Relaxed structures from a DFT study of these cases:
- a single Au adatom on bare monoclinic HfO2(-111)
- a 2-atom Au cluster on bare monoclinic HfO2(-111)
- a 3-atom Au cluster on bare monoclinic HfO2(-111)
- a 4-atom Au cluster on bare monoclinic HfO2(-111)
- a 5-atom Au cluster on bare monoclinic HfO2(-111)
- a 6-atom Au cluster on bare monoclinic HfO2(-111)

They can include metastable forms and reference structures, such as a clean host or a free molecule. Learned potentials proposed many of the starting structures, and made any amorphous part.

A slab (AuHf36O72, net moment 1 μB), relaxed in r2SCAN+rVV10 with the first 36 atoms held:
109
Lattice="11.8704 0 0 -4.9449 11.0328 0 0 0 27.3" pbc="T T F"
O 7.924 3.174 2
O 2.319 6.852 2
O -3.286 10.529 2
O 10.59 0.416 2.448
O 4.985 4.093 2.448
O -0.62 7.771 2.448
O 4.385 0.5 2.553
O -1.22 4.177 2.553
O 5.045 7.855 2.553
O 8.164 0.628 2.949
Hf 9.442 2.306 2.904
O 2.559 4.306 2.949
Hf 3.837 5.984 2.904
O -3.046 7.983 2.949
Hf -1.768 9.662 2.904
O 1.771 1.988 3.136
O 8.036 5.665 3.136
O 2.431 9.343 3.136
Hf 3.79 2.556 3.16
Hf -1.815 6.234 3.16
Hf 4.451 9.911 3.16
Hf 6.25 0.095 3.445
Hf 0.579 0.316 3.425
Hf 0.645 3.772 3.445
Hf 6.844 3.994 3.425
Hf 6.91 7.45 3.445
Hf 1.239 7.671 3.425
O 5.826 2.098 3.943
O 0.221 5.776 3.943
O 6.486 9.454 3.943
O -0.571 2.208 4.154
O 5.695 5.886 4.154
O 0.09 9.564 4.154
O 8.513 3.06 4.492
O 2.908 6.738 4.492
O -2.697 10.416 4.492
O 3.732 2.883 5.134
O -1.876 6.554 5.13
O 4.392 10.234 5.137
O 6.635 0.174 5.503
O 1.028 3.845 5.501
O 7.29 7.538 5.495
O 0.228 0.261 5.729
O 6.492 3.936 5.731
O 0.888 7.618 5.728
Hf 5.481 2.026 6.036
Hf -0.112 5.703 6.043
Hf 6.139 9.376 6.036
O 4.221 0.426 6.227
O 4.875 7.782 6.234
Hf -0.293 2.232 6.28
O -1.379 4.102 6.258
Hf 5.982 5.918 6.275
Hf 0.372 9.59 6.278
O 9.625 1.667 6.54
Hf 8.535 3.527 6.494
Hf 2.925 7.196 6.514
O -1.583 9.041 6.546
Hf -2.672 10.883 6.488
O 4.044 5.349 6.564
Hf 2.767 3.769 6.747
Hf -2.842 7.436 6.736
Hf 8.369 0.067 6.751
O 8.032 5.511 7.04
O 1.761 1.835 7.058
O 2.421 9.182 7.056
O 7.217 1.915 7.285
O 1.623 5.594 7.275
O -3.996 9.277 7.284
O 4.52 2.899 7.641
O -1.085 6.645 7.603
O 5.189 10.268 7.649
O -0.314 2.544 8.319
O 6.014 6.377 8.285
O 0.375 9.995 8.305
O 8.822 3.551 8.621
O -2.414 10.929 8.619
O 3.175 7.221 8.656
O 2.416 3.652 8.826
O -3.179 7.346 8.834
O 3.078 11.012 8.844
Hf 1.436 1.735 9.3
Hf 7.593 1.984 9.34
Hf -3.613 9.356 9.341
Hf 7.657 5.457 9.357
Hf 1.984 5.642 9.417
Hf 2.054 9.098 9.366
O -0.022 5.082 9.472
Hf 4.461 3.209 9.618
Hf -1.154 6.87 9.586
Hf 5.118 10.566 9.626
O 6.491 3.768 9.666
O 0.229 0.111 9.755
O 5.683 1.446 9.805
Hf -1.249 3.471 9.828
O 0.859 7.411 9.752
O 6.341 8.819 9.783
Hf 5.064 7.133 9.866
Hf -0.537 10.796 9.889
O 3.965 5.248 10.139
O 9.462 1.592 10.239
O -1.752 8.962 10.222
O 3.258 1.658 10.33
O -2.342 5.343 10.344
O 3.926 9.028 10.329
O 0.363 2.679 10.809
O 6.6 6.296 10.777
O 0.987 9.951 10.789
Au 1.468 4.253 11.85

A slab (AuHf36O72, net moment 1 μB), relaxed in r2SCAN+rVV10 with the first 36 atoms held:
109
Lattice="11.8704 0 0 -4.9449 11.0328 0 0 0 27.3" pbc="T T F"
O 7.924 3.174 2
O 2.319 6.852 2
O -3.286 10.529 2
O 10.59 0.416 2.448
O 4.985 4.093 2.448
O -0.62 7.771 2.448
O 4.385 0.5 2.553
O -1.22 4.177 2.553
O 5.045 7.855 2.553
O 8.164 0.628 2.949
Hf 9.442 2.306 2.904
O 2.559 4.306 2.949
Hf 3.837 5.984 2.904
O -3.046 7.983 2.949
Hf -1.768 9.662 2.904
O 1.771 1.988 3.136
O 8.036 5.665 3.136
O 2.431 9.343 3.136
Hf 3.79 2.556 3.16
Hf -1.815 6.234 3.16
Hf 4.451 9.911 3.16
Hf 6.25 0.095 3.445
Hf 0.579 0.316 3.425
Hf 0.645 3.772 3.445
Hf 6.844 3.994 3.425
Hf 6.91 7.45 3.445
Hf 1.239 7.671 3.425
O 5.826 2.098 3.943
O 0.221 5.776 3.943
O 6.486 9.454 3.943
O -0.571 2.208 4.154
O 5.695 5.886 4.154
O 0.09 9.564 4.154
O 8.513 3.06 4.492
O 2.908 6.738 4.492
O -2.697 10.416 4.492
O 3.736 2.889 5.132
O -1.87 6.571 5.134
O 4.396 10.249 5.13
O 6.632 0.181 5.498
O 1.034 3.854 5.498
O 7.299 7.536 5.5
O 0.227 0.261 5.735
O 6.492 3.943 5.73
O 0.884 7.619 5.733
Hf 5.484 2.026 6.032
Hf -0.119 5.7 6.026
Hf 6.145 9.38 6.035
O 4.214 0.428 6.216
O -1.388 4.104 6.193
O 4.875 7.782 6.197
Hf -0.286 2.238 6.279
Hf 5.977 5.92 6.276
Hf 0.371 9.599 6.285
Hf 8.541 3.54 6.497
Hf 2.932 7.218 6.498
Hf -2.673 10.881 6.509
O 9.643 1.672 6.582
O 4.033 5.353 6.573
O -1.571 9.025 6.577
Hf 8.367 0.076 6.739
Hf 2.767 3.756 6.74
Hf -2.842 7.435 6.752
O 8.026 5.519 7.049
O 2.414 9.197 7.044
O 1.77 1.83 7.051
O 7.219 1.925 7.275
O 1.613 5.603 7.276
O -3.997 9.278 7.287
O 4.524 2.904 7.637
O -1.092 6.551 7.637
O 5.15 10.227 7.633
O -0.25 2.726 8.283
O 5.997 6.383 8.29
O 0.387 10.057 8.303
O 8.827 3.567 8.615
O 3.217 7.247 8.617
O -2.372 10.905 8.656
O 8.023 0.006 8.833
O 2.43 3.688 8.825
O -3.172 7.364 8.847
Hf 1.412 1.779 9.345
Hf 7.613 2.016 9.324
Hf 2.011 5.685 9.328
Hf 7.67 5.471 9.353
Hf 2.047 9.142 9.359
Hf -3.629 9.371 9.366
O 0.176 0.128 9.534
Hf 4.466 3.252 9.606
Hf -1.121 6.835 9.606
Hf 5.101 10.58 9.602
O 6.493 3.797 9.661
O 0.884 7.45 9.673
O 5.697 1.489 9.807
O 0.1 5.121 9.818
O 6.335 8.837 9.81
Hf -1.192 3.447 9.877
Hf 5.066 7.157 9.875
Hf -0.518 10.888 9.898
O 9.47 1.601 10.223
O 3.872 5.289 10.227
O -1.657 8.866 10.203
O 3.281 1.736 10.315
O -2.335 5.334 10.335
O 3.914 9.037 10.33
O 0.325 2.578 10.779
O 6.595 6.303 10.776
O 0.992 9.987 10.789
Au -2.486 9.915 11.976

A slab (AuHf36O72, net moment 1 μB), relaxed in r2SCAN+rVV10 with the first 36 atoms held:
109
Lattice="11.8704 0 0 -4.9449 11.0328 0 0 0 27.3" pbc="T T F"
O 7.924 3.174 2
O 2.319 6.852 2
O -3.286 10.529 2
O 10.59 0.416 2.448
O 4.985 4.093 2.448
O -0.62 7.771 2.448
O 4.385 0.5 2.553
O -1.22 4.177 2.553
O 5.045 7.855 2.553
O 8.164 0.628 2.949
Hf 9.442 2.306 2.904
O 2.559 4.306 2.949
Hf 3.837 5.984 2.904
O -3.046 7.983 2.949
Hf -1.768 9.662 2.904
O 1.771 1.988 3.136
O 8.036 5.665 3.136
O 2.431 9.343 3.136
Hf 3.79 2.556 3.16
Hf -1.815 6.234 3.16
Hf 4.451 9.911 3.16
Hf 6.25 0.095 3.445
Hf 0.579 0.316 3.425
Hf 0.645 3.772 3.445
Hf 6.844 3.994 3.425
Hf 6.91 7.45 3.445
Hf 1.239 7.671 3.425
O 5.826 2.098 3.943
O 0.221 5.776 3.943
O 6.486 9.454 3.943
O -0.571 2.208 4.154
O 5.695 5.886 4.154
O 0.09 9.564 4.154
O 8.513 3.06 4.492
O 2.908 6.738 4.492
O -2.697 10.416 4.492
O 3.73 2.881 5.127
O -1.872 6.559 5.135
O 4.394 10.244 5.132
O 6.633 0.168 5.5
O 1.025 3.86 5.494
O 7.296 7.529 5.501
O 0.228 0.26 5.733
O 6.494 3.942 5.728
O 0.889 7.618 5.73
Hf 5.494 2.024 6.041
Hf -0.126 5.697 6.035
Hf 6.143 9.38 6.035
O 4.226 0.427 6.25
O -1.392 4.107 6.223
O 4.88 7.785 6.215
Hf -0.281 2.239 6.273
Hf 5.979 5.912 6.277
Hf 0.368 9.586 6.277
Hf 8.531 3.523 6.513
Hf 2.934 7.211 6.487
O -1.583 9.02 6.544
Hf -2.674 10.887 6.495
O 9.654 1.67 6.572
O 4.026 5.363 6.551
Hf 8.373 0.095 6.744
Hf 2.764 3.762 6.733
Hf -2.84 7.424 6.749
O 1.769 1.834 7.039
O 8.027 5.503 7.057
O 2.423 9.191 7.056
O 7.232 1.919 7.269
O 1.613 5.6 7.28
O -3.99 9.27 7.283
O 4.519 2.963 7.601
O -1.075 6.584 7.65
O 5.18 10.246 7.642
O -0.243 2.721 8.278
O 5.988 6.34 8.299
O 0.353 9.913 8.313
O 3.198 7.256 8.615
O -2.38 10.909 8.619
O 8.787 3.544 8.655
O 2.431 3.675 8.831
O -3.184 7.339 8.839
O 3.081 11.014 8.821
Hf 1.999 5.681 9.337
Hf 2.105 9.094 9.295
Hf -3.611 9.34 9.336
Hf 1.401 1.783 9.353
Hf 7.595 1.967 9.414
Hf 7.667 5.424 9.363
O 5.587 1.41 9.475
O 0.231 0.099 9.635
Hf 4.455 3.197 9.581
Hf -1.141 6.894 9.624
Hf 5.128 10.572 9.614
O 6.468 3.74 9.733
O 0.895 7.476 9.736
O 0.086 5.15 9.804
O 6.355 8.811 9.829
Hf -0.581 10.829 9.823
Hf -1.191 3.458 9.862
Hf 5.077 7.124 9.886
O 9.581 1.571 10.138
O 3.858 5.291 10.219
O -1.741 8.949 10.237
O 3.267 1.671 10.339
O -2.333 5.355 10.323
O 3.924 9.018 10.322
O 0.341 2.614 10.773
O 6.598 6.271 10.785
O 1.034 10.04 10.807
Au 7.081 0.594 11.835

A slab (AuHf36O72, net moment 1 μB), relaxed in PBEsol with the first 36 atoms held:
109
Lattice="11.8704 0 0 -4.9449 11.0328 0 0 0 27.3" pbc="T T F"
O 7.924 3.174 2
O 2.319 6.852 2
O -3.286 10.529 2
O 10.59 0.416 2.448
O 4.985 4.093 2.448
O -0.62 7.771 2.448
O 4.385 0.5 2.553
O -1.22 4.177 2.553
O 5.045 7.855 2.553
O 8.164 0.628 2.949
Hf 9.442 2.306 2.904
O 2.559 4.306 2.949
Hf 3.837 5.984 2.904
O -3.046 7.983 2.949
Hf -1.768 9.662 2.904
O 1.771 1.988 3.136
O 8.036 5.665 3.136
O 2.431 9.343 3.136
Hf 3.79 2.556 3.16
Hf -1.815 6.234 3.16
Hf 4.451 9.911 3.16
Hf 6.25 0.095 3.445
Hf 0.579 0.316 3.425
Hf 0.645 3.772 3.445
Hf 6.844 3.994 3.425
Hf 6.91 7.45 3.445
Hf 1.239 7.671 3.425
O 5.826 2.098 3.943
O 0.221 5.776 3.943
O 6.486 9.454 3.943
O -0.571 2.208 4.154
O 5.695 5.886 4.154
O 0.09 9.564 4.154
O 8.513 3.06 4.492
O 2.908 6.738 4.492
O -2.697 10.416 4.492
O 3.729 2.881 5.126
O -1.873 6.558 5.134
O 4.394 10.242 5.131
O 6.631 0.169 5.498
O 1.023 3.861 5.492
O 7.294 7.531 5.5
O 0.229 0.259 5.729
O 6.494 3.941 5.725
O 0.89 7.617 5.727
Hf 5.491 2.019 6.034
Hf -0.129 5.692 6.028
Hf 6.139 9.376 6.029
O 4.221 0.425 6.24
O -1.396 4.104 6.217
O 4.875 7.782 6.209
Hf -0.279 2.241 6.269
Hf 5.982 5.914 6.273
Hf 0.371 9.589 6.275
Hf 8.525 3.519 6.514
Hf 2.929 7.208 6.486
O -1.581 9.021 6.549
Hf -2.679 10.885 6.494
O 9.655 1.671 6.574
O 4.028 5.363 6.557
Hf 8.374 0.099 6.746
Hf 2.765 3.764 6.736
Hf -2.84 7.427 6.751
O 1.763 1.834 7.039
O 8.023 5.503 7.056
O 2.418 9.191 7.057
O 7.229 1.915 7.267
O 1.612 5.598 7.277
O -3.99 9.268 7.28
O 4.515 2.952 7.598
O -1.079 6.58 7.643
O 5.179 10.244 7.636
O -0.241 2.737 8.272
O 5.993 6.356 8.292
O 0.358 9.938 8.307
O 3.194 7.258 8.613
O -2.383 10.912 8.618
O 8.786 3.546 8.654
O 2.431 3.677 8.829
O -3.185 7.34 8.836
O 3.083 11.015 8.815
Hf 1.398 1.782 9.345
Hf 2.001 5.685 9.332
Hf 2.105 9.094 9.286
Hf -3.609 9.342 9.331
Hf 7.599 1.968 9.416
Hf 7.666 5.422 9.355
O 5.59 1.417 9.504
O 0.227 0.099 9.624
Hf 4.452 3.197 9.575
Hf -1.143 6.894 9.615
Hf 5.125 10.571 9.609
O 6.466 3.741 9.724
O 0.889 7.478 9.718
O 0.09 5.156 9.823
O 6.359 8.816 9.847
Hf -0.581 10.832 9.823
Hf -1.188 3.462 9.856
Hf 5.08 7.125 9.88
O 9.581 1.573 10.136
O 3.858 5.294 10.21
O -1.742 8.947 10.227
O 3.264 1.673 10.328
O -2.333 5.356 10.311
O 3.927 9.014 10.307
O 0.336 2.607 10.767
O 6.594 6.263 10.779
O 1.026 10.025 10.805
Au 7.126 0.559 11.809

A slab (AuHf36O72, net moment 1 μB), relaxed in rev-vdW-DF2 with the first 36 atoms held:
109
Lattice="11.8704 0 0 -4.9449 11.0328 0 0 0 27.3" pbc="T T F"
O 7.924 3.174 2
O 2.319 6.852 2
O -3.286 10.529 2
O 10.59 0.416 2.448
O 4.985 4.093 2.448
O -0.62 7.771 2.448
O 4.385 0.5 2.553
O -1.22 4.177 2.553
O 5.045 7.855 2.553
O 8.164 0.628 2.949
Hf 9.442 2.306 2.904
O 2.559 4.306 2.949
Hf 3.837 5.984 2.904
O -3.046 7.983 2.949
Hf -1.768 9.662 2.904
O 1.771 1.988 3.136
O 8.036 5.665 3.136
O 2.431 9.343 3.136
Hf 3.79 2.556 3.16
Hf -1.815 6.234 3.16
Hf 4.451 9.911 3.16
Hf 6.25 0.095 3.445
Hf 0.579 0.316 3.425
Hf 0.645 3.772 3.445
Hf 6.844 3.994 3.425
Hf 6.91 7.45 3.445
Hf 1.239 7.671 3.425
O 5.826 2.098 3.943
O 0.221 5.776 3.943
O 6.486 9.454 3.943
O -0.571 2.208 4.154
O 5.695 5.886 4.154
O 0.09 9.564 4.154
O 8.513 3.06 4.492
O 2.908 6.738 4.492
O -2.697 10.416 4.492
O 3.724 2.879 5.141
O -1.878 6.555 5.15
O 4.389 10.242 5.147
O 6.635 0.17 5.512
O 1.027 3.863 5.507
O 7.298 7.531 5.515
O 6.49 3.939 5.745
O 0.887 7.614 5.749
O 0.225 0.256 5.752
Hf 6.14 9.379 6.05
Hf 5.491 2.022 6.055
Hf -0.128 5.695 6.05
O 4.875 7.781 6.238
O 4.221 0.424 6.272
Hf -0.279 2.241 6.296
O -1.396 4.102 6.251
Hf 5.981 5.913 6.299
Hf 0.37 9.588 6.301
Hf 8.522 3.513 6.535
Hf 2.926 7.203 6.508
Hf -2.682 10.878 6.517
O 9.652 1.664 6.593
O 4.024 5.358 6.573
O -1.585 9.014 6.564
Hf 8.37 0.088 6.777
Hf 2.762 3.754 6.765
Hf -2.843 7.416 6.781
O 1.764 1.83 7.068
O 8.022 5.498 7.087
O 2.419 9.188 7.086
O 7.223 1.91 7.305
O 1.605 5.59 7.318
O -3.998 9.26 7.321
O 4.521 2.954 7.638
O -1.072 6.576 7.689
O 5.182 10.237 7.681
O -0.255 2.706 8.323
O 5.978 6.329 8.342
O 0.342 9.902 8.353
O 8.785 3.537 8.692
O 3.194 7.251 8.65
O -2.383 10.905 8.655
O 2.428 3.663 8.875
O -3.188 7.327 8.883
O 3.077 11.005 8.868
Hf 2.098 9.087 9.347
Hf 1.396 1.774 9.408
Hf 7.66 5.415 9.417
Hf 1.995 5.675 9.387
Hf -3.614 9.333 9.386
O 5.582 1.398 9.523
Hf 7.591 1.959 9.468
Hf 4.448 3.185 9.632
O 0.225 0.09 9.699
Hf -1.148 6.882 9.677
Hf 5.122 10.559 9.666
O 6.462 3.731 9.799
O 0.889 7.467 9.804
Hf -1.201 3.445 9.921
O 0.081 5.136 9.861
Hf 5.067 7.111 9.946
O 6.351 8.799 9.891
Hf -0.587 10.816 9.884
O 9.57 1.562 10.212
O 3.846 5.284 10.288
O -1.752 8.94 10.305
O 3.262 1.659 10.41
O -2.343 5.342 10.394
O 3.916 9.005 10.388
O 0.337 2.601 10.841
O 6.593 6.257 10.852
O 1.034 10.033 10.869
Au 7.082 0.633 11.932

A slab (Au2Hf36O72), relaxed in r2SCAN+rVV10 with the first 36 atoms held:
110
Lattice="11.8704 0 0 -4.9449 11.0328 0 0 0 27.3" pbc="T T F"
O 7.924 3.174 2
O 2.319 6.852 2
O -3.286 10.529 2
O 10.59 0.416 2.448
O 4.985 4.093 2.448
O -0.62 7.771 2.448
O 4.385 0.5 2.553
O -1.22 4.177 2.553
O 5.045 7.855 2.553
O 8.164 0.628 2.949
Hf 9.442 2.306 2.904
O 2.559 4.306 2.949
Hf 3.837 5.984 2.904
O -3.046 7.983 2.949
Hf -1.768 9.662 2.904
O 1.771 1.988 3.136
O 8.036 5.665 3.136
O 2.431 9.343 3.136
Hf 3.79 2.556 3.16
Hf -1.815 6.234 3.16
Hf 4.451 9.911 3.16
Hf 6.25 0.095 3.445
Hf 0.579 0.316 3.425
Hf 0.645 3.772 3.445
Hf 6.844 3.994 3.425
Hf 6.91 7.45 3.445
Hf 1.239 7.671 3.425
O 5.826 2.098 3.943
O 0.221 5.776 3.943
O 6.486 9.454 3.943
O -0.571 2.208 4.154
O 5.695 5.886 4.154
O 0.09 9.564 4.154
O 8.513 3.06 4.492
O 2.908 6.738 4.492
O -2.697 10.416 4.492
O 3.73 2.884 5.125
O -1.871 6.562 5.137
O 4.393 10.248 5.134
O 6.636 0.168 5.502
O 1.024 3.861 5.494
O 7.299 7.531 5.501
O 0.226 0.26 5.733
O 6.491 3.943 5.73
O 0.891 7.62 5.729
Hf 5.496 2.026 6.041
Hf -0.126 5.699 6.035
Hf 6.142 9.382 6.031
O 4.227 0.422 6.245
O -1.392 4.107 6.223
O 4.876 7.784 6.201
Hf -0.283 2.244 6.279
Hf 5.979 5.918 6.278
Hf 0.369 9.591 6.282
Hf 8.53 3.518 6.513
Hf 2.935 7.21 6.486
O -1.581 9.023 6.547
Hf -2.674 10.885 6.494
O 9.653 1.673 6.572
O 4.029 5.364 6.567
Hf 2.76 3.759 6.729
Hf -2.838 7.427 6.749
Hf 8.37 0.099 6.754
O 1.766 1.834 7.039
O 8.028 5.507 7.055
O 2.423 9.193 7.063
O 7.234 1.925 7.268
O 1.61 5.605 7.281
O -3.993 9.271 7.287
O 4.491 2.931 7.591
O 5.173 10.239 7.637
O -1.073 6.587 7.65
O -0.239 2.729 8.285
O 6.006 6.397 8.291
O 0.358 9.92 8.328
O 3.199 7.262 8.619
O -2.367 10.906 8.617
O 8.809 3.555 8.659
O 2.426 3.677 8.831
O -3.173 7.343 8.843
O 3.066 11.019 8.835
Hf 7.672 5.434 9.342
Hf 1.996 5.684 9.337
Hf 2.112 9.094 9.295
Hf -3.605 9.342 9.34
Hf 1.396 1.785 9.352
Hf 7.607 1.998 9.429
O 5.599 1.422 9.502
O 0.239 0.094 9.629
Hf 4.444 3.204 9.565
O 6.427 3.783 9.552
Hf -1.137 6.892 9.628
Hf 5.137 10.564 9.605
O 0.894 7.476 9.742
O 0.084 5.148 9.803
Hf -0.588 10.833 9.833
Hf -1.198 3.454 9.879
Hf 5.081 7.125 9.891
O 6.369 8.806 9.852
O 9.618 1.534 10.074
O 3.858 5.292 10.213
O -1.736 8.958 10.246
O 3.264 1.662 10.337
O -2.335 5.362 10.34
O 3.924 9.018 10.332
O 0.342 2.611 10.782
O 6.59 6.24 10.786
O 1.032 10.019 10.844
Au 6.927 0.574 11.816
Au 7.819 2.884 12.269

A slab (Au2Hf36O72), relaxed in r2SCAN+rVV10 with the first 36 atoms held:
110
Lattice="11.8704 0 0 -4.9449 11.0328 0 0 0 27.3" pbc="T T F"
O 7.924 3.174 2
O 2.319 6.852 2
O -3.286 10.529 2
O 10.59 0.416 2.448
O 4.985 4.093 2.448
O -0.62 7.771 2.448
O 4.385 0.5 2.553
O -1.22 4.177 2.553
O 5.045 7.855 2.553
O 8.164 0.628 2.949
Hf 9.442 2.306 2.904
O 2.559 4.306 2.949
Hf 3.837 5.984 2.904
O -3.046 7.983 2.949
Hf -1.768 9.662 2.904
O 1.771 1.988 3.136
O 8.036 5.665 3.136
O 2.431 9.343 3.136
Hf 3.79 2.556 3.16
Hf -1.815 6.234 3.16
Hf 4.451 9.911 3.16
Hf 6.25 0.095 3.445
Hf 0.579 0.316 3.425
Hf 0.645 3.772 3.445
Hf 6.844 3.994 3.425
Hf 6.91 7.45 3.445
Hf 1.239 7.671 3.425
O 5.826 2.098 3.943
O 0.221 5.776 3.943
O 6.486 9.454 3.943
O -0.571 2.208 4.154
O 5.695 5.886 4.154
O 0.09 9.564 4.154
O 8.513 3.06 4.492
O 2.908 6.738 4.492
O -2.697 10.416 4.492
O 3.737 2.9 5.133
O -1.865 6.587 5.124
O 4.397 10.249 5.131
O 6.642 0.176 5.499
O 1.036 3.857 5.498
O 7.292 7.54 5.497
O 0.229 0.268 5.728
O 6.489 3.945 5.733
O 0.889 7.622 5.738
Hf 5.487 2.027 6.026
Hf -0.115 5.702 6.036
Hf 6.144 9.382 6.031
O 4.214 0.427 6.179
O -1.391 4.105 6.169
O 4.87 7.786 6.209
Hf -0.286 2.249 6.273
Hf 5.977 5.929 6.29
Hf 0.373 9.599 6.282
Hf 8.539 3.548 6.496
Hf 2.929 7.194 6.507
Hf -2.67 10.9 6.494
O 9.643 1.68 6.579
O 4.04 5.351 6.585
O -1.557 9.03 6.605
Hf 8.377 0.092 6.735
Hf -2.842 7.431 6.733
Hf 2.761 3.764 6.754
O 8.018 5.526 7.041
O 1.76 1.843 7.05
O 2.433 9.186 7.063
O 7.221 1.93 7.273
O 1.619 5.597 7.277
O -3.988 9.287 7.274
O 4.51 2.87 7.636
O -1.15 6.505 7.621
O 5.186 10.26 7.631
O -0.256 2.756 8.279
O 6.01 6.418 8.303
O 0.444 10.161 8.284
O 8.841 3.576 8.607
O -2.363 10.932 8.611
O 3.246 7.246 8.663
O 8.039 0.016 8.821
O 2.424 3.703 8.846
O -3.175 7.374 8.833
Hf 1.406 1.818 9.345
Hf 7.625 2.014 9.326
O 0.809 7.522 9.287
Hf 2.109 9.123 9.279
Hf -3.597 9.373 9.324
Hf 7.668 5.474 9.351
Hf 2.003 5.704 9.39
O 0.238 0.135 9.62
Hf 4.496 3.193 9.601
O 6.507 3.781 9.63
Hf -1.15 6.923 9.581
Hf 5.144 10.619 9.597
O 6.375 8.852 9.845
Hf -0.563 10.85 9.844
O 5.727 1.45 9.867
Hf -1.192 3.509 9.87
O 0.092 5.203 9.851
Hf 5.089 7.184 9.919
O 9.489 1.624 10.218
O 4.014 5.17 10.153
O -1.723 8.981 10.215
O 3.274 1.669 10.318
O -2.339 5.368 10.316
O 3.961 9.105 10.277
O 0.332 2.638 10.77
O 6.618 6.301 10.793
O 0.953 9.937 10.823
Au 2.932 6.236 12.013
Au 1.551 8.306 12.032

A slab (Au2Hf36O72), relaxed in r2SCAN+rVV10 with the first 36 atoms held:
110
Lattice="11.8704 0 0 -4.9449 11.0328 0 0 0 27.3" pbc="T T F"
O 7.924 3.174 2
O 2.319 6.852 2
O -3.286 10.529 2
O 10.59 0.416 2.448
O 4.985 4.093 2.448
O -0.62 7.771 2.448
O 4.385 0.5 2.553
O -1.22 4.177 2.553
O 5.045 7.855 2.553
O 8.164 0.628 2.949
Hf 9.442 2.306 2.904
O 2.559 4.306 2.949
Hf 3.837 5.984 2.904
O -3.046 7.983 2.949
Hf -1.768 9.662 2.904
O 1.771 1.988 3.136
O 8.036 5.665 3.136
O 2.431 9.343 3.136
Hf 3.79 2.556 3.16
Hf -1.815 6.234 3.16
Hf 4.451 9.911 3.16
Hf 6.25 0.095 3.445
Hf 0.579 0.316 3.425
Hf 0.645 3.772 3.445
Hf 6.844 3.994 3.425
Hf 6.91 7.45 3.445
Hf 1.239 7.671 3.425
O 5.826 2.098 3.943
O 0.221 5.776 3.943
O 6.486 9.454 3.943
O -0.571 2.208 4.154
O 5.695 5.886 4.154
O 0.09 9.564 4.154
O 8.513 3.06 4.492
O 2.908 6.738 4.492
O -2.697 10.416 4.492
O 3.738 2.909 5.12
O -1.867 6.572 5.132
O 4.399 10.259 5.135
O 6.641 0.171 5.498
O 1.026 3.864 5.495
O 7.302 7.534 5.499
O 0.225 0.264 5.734
O 6.492 3.944 5.735
O 0.891 7.623 5.73
Hf 5.492 2.024 6.039
Hf -0.123 5.703 6.033
Hf 6.143 9.385 6.032
O 4.218 0.423 6.185
O -1.395 4.108 6.209
O 4.872 7.786 6.175
Hf -0.284 2.248 6.279
Hf 5.977 5.923 6.279
Hf 0.378 9.601 6.275
Hf 8.531 3.51 6.504
Hf 2.935 7.225 6.495
Hf -2.67 10.897 6.497
O 9.654 1.673 6.585
O 4.047 5.36 6.606
O -1.57 9.032 6.568
Hf 2.763 3.758 6.728
Hf -2.832 7.449 6.734
Hf 8.367 0.089 6.759
O 1.759 1.844 7.036
O 8.04 5.509 7.048
O 2.426 9.201 7.058
O 7.233 1.912 7.264
O 1.616 5.615 7.279
O -3.992 9.28 7.282
O 4.44 2.839 7.599
O -1.079 6.581 7.641
O 5.171 10.23 7.653
O -0.234 2.745 8.286
O 6.056 6.505 8.278
O 0.387 10.047 8.29
O 3.247 7.26 8.621
O -2.376 10.925 8.614
O 8.845 3.575 8.655
O 2.435 3.696 8.834
O -3.172 7.357 8.826
O 8.028 0.032 8.856
O 6.407 3.839 9.192
Hf 7.73 5.435 9.244
Hf 1.421 1.786 9.342
Hf 2.01 5.699 9.328
Hf -3.595 9.359 9.335
Hf 7.606 2.027 9.411
Hf 2.066 9.171 9.355
O 0.232 0.107 9.62
Hf 4.455 3.237 9.565
Hf -1.125 6.919 9.613
Hf 5.143 10.589 9.619
O 5.654 1.492 9.688
O 0.899 7.488 9.66
O 0.108 5.168 9.838
Hf 5.053 7.17 9.844
Hf -1.164 3.473 9.886
O 6.387 8.806 9.906
Hf -0.538 10.859 9.863
O 9.582 1.569 10.156
O 3.887 5.311 10.212
O -1.731 8.96 10.224
O 3.268 1.687 10.326
O -2.32 5.389 10.302
O 3.938 9.039 10.322
O 0.359 2.608 10.779
O 6.575 6.186 10.815
O 1.007 10.029 10.782
Au 6.835 4.369 11.853
Au 7.301 1.943 12.284
